Relaxed structures from a DFT study of interstitial H in amorphous In-Zn oxide (In:Zn = 1:2)

They can include metastable forms and reference structures, such as a clean host or a free molecule. Learned potentials proposed many of the starting structures, and made any amorphous part.

A periodic cell (In24O84Zn48), relaxed in r2SCAN:
156
Lattice="12.459 0 0 0 12.459 0 0 0 12.459" pbc="T T T"
In 12.237 6.898 0.051
O 8.153 12.355 0.079
In 5.42 3.666 0.163
Zn 8.303 2.163 0.308
Zn 1.712 4.073 0.297
Zn 12.05 1.964 0.436
Zn 1.756 10.937 0.351
O 10.184 3.043 0.601
Zn 3.004 1.678 0.748
Zn 4.872 9.499 0.653
O 8.243 6.988 0.779
Zn 8.323 9.051 0.901
Zn 11.671 9.601 0.866
O 7.402 3.844 0.953
In 9.229 5.025 1.006
O 5.357 11.355 1.144
In 10.02 12.302 1.081
O 11.266 5.547 1.249
O 0.072 11.23 1.324
O 1.356 2.498 1.446
In 6.152 6.802 1.427
O 3.036 9.88 1.396
Zn 6.78 0.231 1.535
O 9.751 10.221 1.518
O 6.48 8.862 1.706
O 3.936 6.958 1.791
O 0.305 8.141 1.753
Zn 2.294 8.178 2.04
O 11.45 1.071 2.091
O 8.718 1.275 2.237
O 4.977 3.781 2.341
O 3.691 1.097 2.501
In 3.803 11.487 2.622
In 10.286 2.736 2.803
Zn 3.744 5.231 2.771
Zn 12.287 5.262 2.789
Zn 6.954 4.146 2.91
O 1.79 4.96 2.961
O 9.063 4.54 3.088
In 0.053 12.024 3.221
O 6.837 6.16 3.305
Zn 9.404 10.058 3.391
O 6.478 0.457 3.52
In 1.436 2.875 3.456
Zn 11.741 8.226 3.508
Zn 6.368 9.219 3.587
Zn 8.733 6.449 3.811
In 4.972 2.125 3.871
O 11.911 3.62 3.878
O 2.102 11.504 3.925
O 2.272 8.125 3.978
O 9.711 8.15 4.013
O 10.245 11.761 3.959
O 4.812 10.406 4.084
In 8.524 0.516 4.259
O 12.265 6.544 4.304
O 12.234 9.981 4.267
O 0.63 1.154 4.537
Zn 1.867 6.281 4.509
O 7.757 10.222 4.487
O 3.898 5.646 4.71
Zn 3.899 8.735 4.742
O 3.006 2.712 4.833
O 6.532 3.406 4.752
Zn 1.593 9.818 4.804
O 9.69 2.191 4.895
Zn 5.739 6.16 4.941
Zn 2.539 0.594 5.14
O 5.651 8.123 5.116
In 6.044 11.625 5.339
Zn 8.459 3.674 5.362
Zn 11.169 10.96 5.521
O 4.679 0.791 5.606
O 9.015 5.595 5.606
Zn 8.818 9.02 5.705
In 11.651 2.018 5.811
In 11.11 5.723 5.76
Zn 3.347 4.308 5.973
O 7.827 0.007 6.196
O 2.656 9.232 6.35
O 1.735 5.626 6.463
O 11.52 12.437 6.731
Zn 6.078 3.931 6.784
O 11.342 3.932 6.768
O 6.244 5.875 6.812
O 10.18 9.914 6.805
O 2.565 12.367 7.021
O 5.368 10.594 7.139
O 7.84 8.249 7.156
In 5.696 8.385 7.201
O 7.872 3.317 7.29
O 11.195 6.991 7.344
O 0.725 2.189 7.384
Zn 0.832 4.146 7.36
Zn 7.676 1.41 7.528
O 4.313 3.514 7.484
In 8.167 6.211 7.497
In 2.19 7.45 7.45
Zn 3.378 10.656 7.453
Zn 0.77 0.21 7.641
In 4.124 1.386 7.56
Zn 11.342 8.817 8.015
In 9.831 11.685 7.986
Zn 9.95 3.258 8.07
O 4.089 7.498 8.182
O 9.453 1.216 8.405
O 6.027 0.999 8.548
O 0.771 8.378 8.619
Zn 6.276 11.503 8.63
O 9.354 5.043 8.695
Zn 8.051 9.089 8.982
O 1.671 4.16 9.137
Zn 10.862 6.287 9.102
O 8.129 11.042 9.097
O 6.114 8.802 9.284
O 3.245 1.687 9.437
O 9.659 7.957 9.44
O 3.087 10.63 9.428
O 11.075 10.573 9.357
O 0.76 0.295 9.618
In 0.615 2.394 9.633
O 11.031 2.962 9.684
In 3.742 3.725 9.79
O 7.19 6.296 9.772
Zn 1.478 9.6 9.828
In 5.207 6.943 10.033
In 7.841 4.289 10.099
Zn 4.689 9.813 10.234
Zn 2.648 12.451 10.168
Zn 9.909 1.463 10.345
O 5.808 3.602 10.33
Zn 1.483 5.674 10.338
O 3.472 5.796 10.296
Zn 6.331 1.651 10.402
O 12.035 5.946 10.56
O 5.744 11.436 10.601
Zn 10.306 9.445 10.673
Zn 12.055 11.655 10.74
O 8.2 2.321 10.763
Zn 7.649 11.173 11.121
Zn 11.107 4.179 11.245
In 8.652 7.179 11.155
O 9.35 5.185 11.365
O 8.319 9.343 11.407
O 0.671 10.155 11.409
O 0.368 3.183 11.588
O 4.425 8.383 11.561
O 10.957 0.478 11.682
O 3.411 3.294 12.039
Zn 4.816 12.379 12.037
O 2.855 0.006 12.124
O 10.786 8.318 12.122
O 5.466 5.802 12.223
Zn 3.571 6.567 12.31
O 5.877 1.539 12.391
O 1.684 5.993 12.364
